Relaxed structures: P-4m2 Si3Ge(112) [diamond structure (110)] on Pmc21 AlGaN2(100) [wurtzite (11-20)]

2 cells of Si3Ge(112) on 3 of AlGaN2(100), with [1-10] along [010]; the film is strained by −0.6% and −1.6% in the plane and +0.6% along its normal. The learned potential PET-MAD placed the film on the substrate, for up to three pairs of terminations. DFT then relaxed up to 6 Å on each side of the interface, with the rest of the substrate held and the rest of the film rigid, and the same atoms of each slab alone.

The interface (Al36Ga36Ge24H8N72Si72), relaxed in r2SCAN+rVV10:
248
Lattice="0 5.4351 0 -15.2632 0 0 0 0 56" pbc="T T F"
N -12.029 1.844 7.183
N -6.941 1.844 7.183
N -1.853 1.844 7.183
N -14.574 3.591 7.184
N -9.486 3.591 7.184
N -4.398 3.591 7.184
Al -10.269 1.993 7.395
Al -5.181 1.993 7.395
Al -0.094 1.993 7.395
Al -12.814 3.441 7.398
Al -7.726 3.441 7.398
Al -2.639 3.441 7.398
Ga -12.71 0.9 8.7
Ga -7.622 0.9 8.7
Ga -2.534 0.9 8.7
Ga -15.253 4.534 8.701
Ga -10.166 4.534 8.701
Ga -5.078 4.534 8.701
N -14.666 0.937 8.751
N -9.578 0.937 8.751
N -4.49 0.937 8.751
N -12.123 4.497 8.753
N -7.035 4.497 8.753
N -1.947 4.497 8.753
Al -15.261 1.819 10.342
N -12.069 1.841 10.317
Al -10.173 1.819 10.342
N -6.981 1.841 10.317
Al -5.085 1.819 10.342
N -1.893 1.841 10.317
N -14.613 3.593 10.317
Al -12.718 3.615 10.343
N -9.526 3.593 10.317
Al -7.63 3.615 10.343
N -4.438 3.593 10.317
Al -2.542 3.615 10.343
N -14.675 0.94 11.895
Ga -12.716 0.913 11.891
N -9.587 0.94 11.895
Ga -7.629 0.913 11.891
N -4.5 0.94 11.895
Ga -2.541 0.913 11.891
Ga -15.26 4.521 11.891
N -12.131 4.494 11.895
Ga -10.172 4.521 11.891
N -7.043 4.494 11.895
Ga -5.084 4.521 11.891
N -1.956 4.494 11.895
Al -10.176 1.816 13.46
Al -5.088 1.816 13.46
Al 0 1.816 13.46
N -12.064 1.854 13.46
N -6.976 1.854 13.46
N -1.889 1.854 13.46
N -14.608 3.581 13.46
Al -12.72 3.619 13.46
N -9.52 3.581 13.46
Al -7.632 3.619 13.46
N -4.433 3.581 13.46
Al -2.544 3.619 13.46
N -14.683 0.944 15.031
Ga -12.722 0.915 15.031
N -9.595 0.944 15.031
Ga -7.634 0.915 15.031
N -4.507 0.944 15.031
Ga -2.546 0.915 15.031
N -12.139 4.491 15.031
Ga -10.178 4.52 15.031
N -7.051 4.491 15.031
Ga -5.09 4.52 15.031
N -1.963 4.491 15.031
Ga -0.002 4.52 15.031
Al -10.176 1.816 16.602
Al -5.088 1.816 16.602
Al 0 1.816 16.602
N -12.064 1.854 16.602
N -6.976 1.854 16.602
N -1.889 1.854 16.602
N -14.608 3.581 16.602
Al -12.72 3.619 16.602
N -9.52 3.581 16.602
Al -7.632 3.619 16.602
N -4.433 3.581 16.602
Al -2.544 3.619 16.602
N -14.683 0.944 18.172
Ga -12.722 0.915 18.172
N -9.595 0.944 18.172
Ga -7.634 0.915 18.172
N -4.507 0.944 18.172
Ga -2.546 0.915 18.172
N -12.139 4.491 18.172
Ga -10.178 4.52 18.172
N -7.051 4.491 18.172
Ga -5.09 4.52 18.172
N -1.963 4.491 18.172
Ga -0.002 4.52 18.172
Al -10.177 1.827 19.735
N -6.976 1.849 19.732
Al -5.079 1.812 19.745
N -1.889 1.849 19.733
N -9.526 3.593 19.74
Al -7.629 3.614 19.735
N -4.438 3.579 19.73
Al -2.543 3.612 19.721
N -12.07 1.848 19.755
Al -0.004 1.821 19.768
N -14.609 3.595 19.765
Al -12.728 3.62 19.752
N -1.96 4.504 21.239
Ga -12.736 0.901 21.305
Ga -7.636 0.9 21.284
N -4.497 0.934 21.316
Ga -2.521 0.919 21.332
N -9.591 0.963 21.303
N -12.134 4.482 21.342
N -7.046 4.492 21.298
Ga -5.086 4.521 21.295
Ga -10.178 4.55 21.299
N -14.68 0.964 21.384
Ga -0.018 4.524 21.359
N -7.006 1.831 22.835
Al -7.62 3.601 22.848
N -4.48 3.562 22.849
Al -2.574 3.662 22.831
N -12.005 1.819 22.898
Al -5.121 1.805 22.864
Al -10.114 1.887 22.852
N -1.895 1.918 22.863
Al -12.694 3.583 22.916
N -9.502 3.648 22.852
Al -0.018 1.871 22.972
N -14.565 3.621 22.955
N -1.985 4.694 24.16
Ga -12.619 0.746 24.332
N -4.678 0.908 24.486
Ga -7.495 0.96 24.507
Ga -2.618 0.956 24.461
N -9.509 1.087 24.45
N -11.951 4.41 24.505
N -7.109 4.38 24.502
Ga -5.049 4.427 24.487
Ga -9.979 4.603 24.516
Ga -0.161 4.573 24.494
N -14.516 0.971 24.573
Si -5.638 1.521 25.932
Si -8.177 3.774 25.86
Si -9.74 1.979 25.969
Ge -11.97 3.111 26.042
Si -14.119 1.753 26.164
Si -2.26 2.127 26.418
Ge -4.26 3.361 26.435
Si -0.355 3.405 26.506
Ge -9.88 0.561 27.978
Si -7.924 4.641 28.033
Si -13.666 0.512 28.125
Si -6.023 0.543 28.09
Si -11.81 4.531 28.067
Ge -2.285 0.591 28.222
Si -4.199 4.627 28.362
Si -0.329 4.7 28.362
Si -9.911 1.854 30.047
Si -6.079 1.885 30.041
Ge -7.996 3.281 30.035
Si -13.637 1.891 30.06
Si -11.764 3.267 30.068
Si -2.278 1.899 30.169
Si -4.175 3.222 30.18
Ge -0.332 3.226 30.178
Si -9.888 0.552 32.041
Si -2.256 0.552 32.041
Si -11.762 4.593 32.033
Si -4.13 4.593 32.033
Ge -13.689 0.541 32.056
Ge -6.057 0.541 32.056
Si -8.001 4.62 32.064
Si -0.369 4.62 32.064
Si -13.734 1.902 34.015
Si -9.863 1.875 33.984
Si -6.102 1.902 34.015
Si -2.231 1.875 33.984
Ge -11.79 3.258 34.007
Si -7.989 3.269 33.992
Ge -4.158 3.258 34.007
Si -0.358 3.269 33.992
Si -13.722 0.552 35.943
Si -6.09 0.552 35.943
Si -7.964 4.593 35.935
Si -0.333 4.593 35.935
Ge -9.891 0.541 35.958
Ge -2.259 0.541 35.958
Si -11.835 4.62 35.966
Si -4.203 4.62 35.966
Si -13.697 1.875 37.886
Si -9.936 1.902 37.917
Si -6.065 1.875 37.886
Si -2.304 1.902 37.917
Si -11.823 3.269 37.894
Ge -7.992 3.258 37.909
Si -4.191 3.269 37.894
Ge -0.36 3.258 37.909
Si -9.924 0.552 39.845
Si -2.292 0.552 39.845
Si -11.798 4.593 39.837
Si -4.166 4.593 39.837
Ge -13.725 0.541 39.86
Ge -6.093 0.541 39.86
Si -8.037 4.62 39.868
Si -0.405 4.62 39.868
Si -13.77 1.902 41.819
Si -9.899 1.875 41.788
Si -6.138 1.902 41.819
Si -2.267 1.875 41.788
Ge -11.826 3.258 41.811
Si -8.025 3.269 41.796
Ge -4.194 3.258 41.811
Si -0.393 3.269 41.796
Si -13.742 0.555 43.742
Si -6.111 0.555 43.742
Si -7.986 4.603 43.728
Si -0.354 4.603 43.728
Ge -9.914 0.541 43.757
Ge -2.283 0.541 43.757
Si -11.857 4.619 43.769
Si -4.225 4.619 43.769
Si -13.711 1.885 45.677
Si -9.942 1.905 45.712
Si -6.08 1.885 45.677
Si -2.31 1.905 45.712
Si -11.831 3.267 45.684
Ge -8.004 3.273 45.707
Si -4.199 3.267 45.684
Ge -0.372 3.273 45.707
Ge -13.714 0.536 47.632
Si -9.932 0.547 47.617
Ge -6.082 0.536 47.632
Si -2.301 0.547 47.617
Si -11.8 4.594 47.614
Si -8.031 4.649 47.649
Si -4.169 4.594 47.614
Si -0.4 4.649 47.649
H -9.964 1.419 48.831
H -2.332 1.419 48.831
H -11.788 3.706 48.816
H -8.031 3.749 48.841
H -4.157 3.706 48.816
H -0.4 3.749 48.841
H -13.684 1.464 48.857
H -6.052 1.464 48.857

The strained slab of P-4m2 Si3Ge(112) [diamond structure (110)] alone (Ge24H8Si72), relaxed in r2SCAN+rVV10:
104
Lattice="0 5.4351 0 -15.2632 0 0 0 0 38.4" pbc="T T F"
Ge -11.758 3.609 7.668
Ge -4.129 3.609 7.667
Si -7.902 3.438 7.958
Si -0.271 3.425 7.982
Si -9.89 2.413 8.547
Si -2.268 2.407 8.548
Si -13.573 2.355 8.583
Si -5.951 2.361 8.582
Si -7.896 4.691 9.945
Ge -9.857 0.59 10.033
Ge -2.229 0.588 10.036
Si -11.753 4.569 9.97
Si -4.126 4.569 9.969
Si -0.264 4.7 9.95
Si -13.602 0.576 10.063
Si -5.975 0.578 10.06
Si -13.622 1.954 11.982
Si -9.838 1.955 12.008
Si -5.993 1.952 11.982
Si -2.209 1.956 12.009
Si -11.728 3.322 11.973
Si -4.1 3.322 11.973
Ge -7.916 3.36 11.956
Ge -0.285 3.36 11.956
Ge -13.629 0.598 13.945
Si -9.828 0.609 13.931
Ge -5.997 0.598 13.945
Si -2.196 0.609 13.931
Si -11.702 4.649 13.922
Si -4.07 4.649 13.922
Si -7.941 4.677 13.953
Si -0.309 4.677 13.953
Si -9.803 1.932 15.873
Si -2.171 1.932 15.873
Si -13.674 1.959 15.904
Si -6.042 1.959 15.904
Ge -11.73 3.315 15.896
Si -7.929 3.326 15.882
Ge -4.098 3.315 15.896
Si -0.298 3.326 15.882
Si -13.662 0.609 17.833
Ge -9.831 0.598 17.848
Si -6.03 0.609 17.833
Ge -2.199 0.598 17.848
Si -7.904 4.649 17.824
Si -0.273 4.649 17.824
Si -11.775 4.677 17.855
Si -4.143 4.677 17.855
Si -13.637 1.932 19.775
Si -6.005 1.932 19.775
Si -9.876 1.959 19.806
Si -2.244 1.959 19.806
Si -11.763 3.326 19.784
Ge -7.932 3.315 19.799
Si -4.131 3.326 19.784
Ge -0.3 3.315 19.799
Ge -13.665 0.598 21.75
Si -9.864 0.609 21.735
Ge -6.033 0.598 21.75
Si -2.232 0.609 21.735
Si -11.738 4.649 21.726
Si -4.106 4.649 21.726
Si -7.977 4.677 21.757
Si -0.345 4.677 21.757
Si -9.839 1.932 23.677
Si -2.207 1.932 23.677
Si -13.71 1.959 23.708
Si -6.078 1.959 23.708
Ge -11.766 3.315 23.701
Si -7.965 3.326 23.686
Ge -4.134 3.315 23.701
Si -0.333 3.326 23.686
Si -13.682 0.612 25.631
Ge -9.854 0.598 25.646
Si -6.051 0.612 25.631
Ge -2.223 0.598 25.646
Si -7.926 4.66 25.617
Si -0.294 4.66 25.617
Si -11.797 4.676 25.658
Si -4.165 4.676 25.658
Si -13.651 1.942 27.567
Si -6.02 1.942 27.567
Si -9.882 1.962 27.601
Si -2.25 1.962 27.601
Si -11.771 3.324 27.573
Ge -7.944 3.33 27.596
Si -4.139 3.324 27.573
Ge -0.312 3.33 27.596
Ge -13.654 0.593 29.521
Si -9.872 0.604 29.506
Ge -6.022 0.593 29.521
Si -2.241 0.604 29.506
Si -11.74 4.651 29.503
Si -7.971 4.706 29.538
Si -4.109 4.651 29.503
Si -0.34 4.706 29.538
H -13.624 1.521 30.747
H -9.904 1.476 30.721
H -5.992 1.521 30.747
H -2.272 1.476 30.721
H -11.728 3.763 30.705
H -7.971 3.806 30.73
H -4.096 3.763 30.705
H -0.34 3.806 30.73

The interface (Al36Ga36Ge24H8N72Si72), relaxed in r2SCAN+rVV10:
248
Lattice="0 5.4351 0 -15.2632 0 0 0 0 56" pbc="T T F"
N -14.648 0.947 7.195
N -9.56 0.947 7.195
N -4.472 0.947 7.195
N -12.105 4.485 7.195
N -7.017 4.485 7.195
N -1.93 4.485 7.195
Ga -12.839 0.736 7.374
Ga -7.752 0.736 7.374
Ga -2.664 0.736 7.374
Ga -10.296 4.695 7.374
Ga -5.208 4.695 7.374
Ga -0.12 4.695 7.374
Al -15.259 1.836 8.702
N -12.06 1.845 8.727
Al -10.171 1.836 8.702
N -6.972 1.845 8.727
Al -5.084 1.836 8.702
N -1.884 1.845 8.727
N -14.607 3.588 8.728
Al -12.718 3.597 8.701
N -9.519 3.588 8.728
Al -7.631 3.597 8.701
N -4.431 3.588 8.728
Al -2.543 3.597 8.701
Ga -12.723 0.906 10.328
Ga -7.635 0.906 10.328
Ga -2.547 0.906 10.328
N -14.685 0.953 10.304
N -9.597 0.953 10.304
N -4.509 0.953 10.304
N -12.142 4.481 10.303
Ga -10.18 4.528 10.328
N -7.054 4.481 10.303
Ga -5.092 4.528 10.328
N -1.966 4.481 10.303
Ga -0.004 4.528 10.328
N -12.069 1.85 11.877
Al -10.177 1.818 11.879
N -6.981 1.85 11.877
Al -5.09 1.818 11.879
N -1.894 1.85 11.877
Al -0.002 1.818 11.879
N -14.614 3.585 11.878
Al -12.722 3.617 11.879
N -9.526 3.585 11.878
Al -7.634 3.617 11.879
N -4.438 3.585 11.878
Al -2.546 3.617 11.879
N -14.683 0.944 13.447
Ga -12.722 0.915 13.447
N -9.595 0.944 13.447
Ga -7.634 0.915 13.447
N -4.507 0.944 13.447
Ga -2.546 0.915 13.447
N -12.139 4.491 13.447
Ga -10.178 4.52 13.447
N -7.051 4.491 13.447
Ga -5.09 4.52 13.447
N -1.963 4.491 13.447
Ga -0.002 4.52 13.447
Al -10.176 1.816 15.017
Al -5.088 1.816 15.017
Al 0 1.816 15.017
N -12.064 1.854 15.017
N -6.976 1.854 15.017
N -1.889 1.854 15.017
N -14.608 3.581 15.017
Al -12.72 3.619 15.017
N -9.52 3.581 15.017
Al -7.632 3.619 15.017
N -4.433 3.581 15.017
Al -2.544 3.619 15.017
N -14.683 0.944 16.588
Ga -12.722 0.915 16.588
N -9.595 0.944 16.588
Ga -7.634 0.915 16.588
N -4.507 0.944 16.588
Ga -2.546 0.915 16.588
N -12.139 4.491 16.588
Ga -10.178 4.52 16.588
N -7.051 4.491 16.588
Ga -5.09 4.52 16.588
N -1.963 4.491 16.588
Ga -0.002 4.52 16.588
Al -10.176 1.816 18.159
Al -5.088 1.816 18.159
Al 0 1.816 18.159
N -12.064 1.854 18.159
N -6.976 1.854 18.159
N -1.889 1.854 18.159
N -14.608 3.581 18.159
Al -12.72 3.619 18.159
N -9.52 3.581 18.159
Al -7.632 3.619 18.159
N -4.433 3.581 18.159
Al -2.544 3.619 18.159
N -14.682 0.946 19.725
Ga -12.719 0.907 19.715
N -9.593 0.935 19.714
Ga -7.627 0.913 19.716
Ga -2.553 0.916 19.738
N -4.497 0.951 19.748
N -12.132 4.493 19.715
Ga -10.166 4.519 19.727
N -7.041 4.497 19.715
N -1.964 4.489 19.741
Ga -0.007 4.529 19.717
Ga -5.089 4.521 19.758
N -6.974 1.861 21.236
Al -15.261 1.839 21.283
N -12.064 1.846 21.282
Al -10.17 1.813 21.276
Al -5.096 1.826 21.334
N -1.887 1.837 21.336
N -14.608 3.602 21.291
Al -12.718 3.604 21.263
N -9.515 3.577 21.299
Al -7.611 3.624 21.293
Al -2.549 3.608 21.305
N -4.435 3.61 21.384
Ga -12.695 0.887 22.832
N -9.642 0.924 22.83
N -14.644 0.997 22.837
N -12.154 4.464 22.816
Ga -15.201 4.587 22.84
N -7.074 4.56 22.835
Ga -2.519 0.873 22.916
Ga -7.66 0.959 22.85
N -4.45 0.967 22.924
Ga -10.199 4.512 22.851
N -1.887 4.456 22.885
Ga -5.129 4.569 22.981
N -6.98 2.029 24.176
Al -2.428 3.455 24.343
Al -10.174 1.738 24.438
Al -5.213 1.902 24.428
Al -12.596 3.626 24.443
Al -7.739 3.626 24.385
N -12.128 1.725 24.511
N -1.715 1.751 24.54
Al -15.084 1.89 24.453
N -9.698 3.558 24.489
N -14.539 3.714 24.462
N -4.262 3.599 24.596
Si -13.232 1.059 25.851
Si -10.702 4.263 25.917
Ge -1.738 0.365 26.026
Si -14.764 4.67 25.961
Si -3.92 4.439 26.18
Ge -9.254 0.643 26.369
Si -7.28 4.794 26.389
Si -5.404 0.673 26.463
Si -12.945 1.89 28.029
Ge -14.906 3.243 27.974
Si -1.576 1.775 28.062
Si -11.048 3.242 28.067
Si -3.434 3.19 28.126
Ge -7.32 3.28 28.206
Si -9.23 1.872 28.325
Si -5.366 1.944 28.34
Ge -13.02 0.532 30.031
Si -14.937 4.543 30.039
Si -11.104 4.571 30.028
Si -1.529 0.515 30.065
Si -3.407 4.58 30.051
Si -9.207 0.484 30.161
Ge -5.365 0.48 30.166
Si -7.312 4.587 30.154
Si -9.157 1.85 32.022
Si -1.525 1.85 32.022
Si -14.915 3.244 32.03
Ge -11.084 3.233 32.045
Si -7.283 3.244 32.03
Ge -3.452 3.233 32.045
Si -13.028 1.877 32.052
Si -5.396 1.877 32.052
Si -13.016 0.526 33.981
Ge -9.185 0.515 33.996
Si -5.384 0.526 33.981
Ge -1.553 0.515 33.996
Si -14.89 4.567 33.972
Si -11.129 4.595 34.003
Si -7.258 4.567 33.972
Si -3.497 4.595 34.003
Si -12.991 1.85 35.923
Si -5.359 1.85 35.923
Ge -14.917 3.233 35.947
Si -11.117 3.244 35.932
Ge -7.286 3.233 35.947
Si -3.485 3.244 35.932
Si -9.23 1.877 35.954
Si -1.598 1.877 35.954
Ge -13.018 0.515 37.898
Si -9.218 0.526 37.883
Ge -5.387 0.515 37.898
Si -1.586 0.526 37.883
Si -14.962 4.595 37.905
Si -11.092 4.567 37.874
Si -7.331 4.595 37.905
Si -3.46 4.567 37.874
Si -9.193 1.85 39.825
Si -1.561 1.85 39.825
Si -14.95 3.244 39.834
Ge -11.119 3.233 39.849
Si -7.319 3.244 39.834
Ge -3.488 3.233 39.849
Si -13.063 1.877 39.856
Si -5.432 1.877 39.856
Si -13.051 0.526 41.785
Ge -9.22 0.515 41.8
Si -5.42 0.526 41.785
Ge -1.589 0.515 41.8
Si -14.925 4.567 41.776
Si -11.164 4.595 41.807
Si -7.294 4.567 41.776
Si -3.533 4.595 41.807
Si -13.012 1.86 43.716
Si -5.381 1.86 43.716
Ge -14.941 3.233 43.746
Si -11.137 3.247 43.73
Ge -7.309 3.233 43.746
Si -3.506 3.247 43.73
Si -9.252 1.876 43.758
Si -1.62 1.876 43.758
Ge -13.03 0.53 45.695
Si -9.226 0.524 45.673
Ge -5.398 0.53 45.695
Si -1.594 0.524 45.673
Si -14.968 4.597 45.7
Si -11.106 4.577 45.666
Si -7.337 4.597 45.7
Si -3.475 4.577 45.666
Si -13.058 1.906 47.638
Si -9.195 1.851 47.603
Si -5.426 1.906 47.638
Si -1.563 1.851 47.603
Si -14.959 3.239 47.605
Ge -11.109 3.228 47.621
Si -7.327 3.239 47.605
Ge -3.477 3.228 47.621
H -13.058 1.006 48.829
H -9.183 0.963 48.804
H -5.426 1.006 48.829
H -1.551 0.963 48.804
H -14.991 4.112 48.82
H -7.359 4.112 48.82
H -11.079 4.156 48.846
H -3.447 4.156 48.846
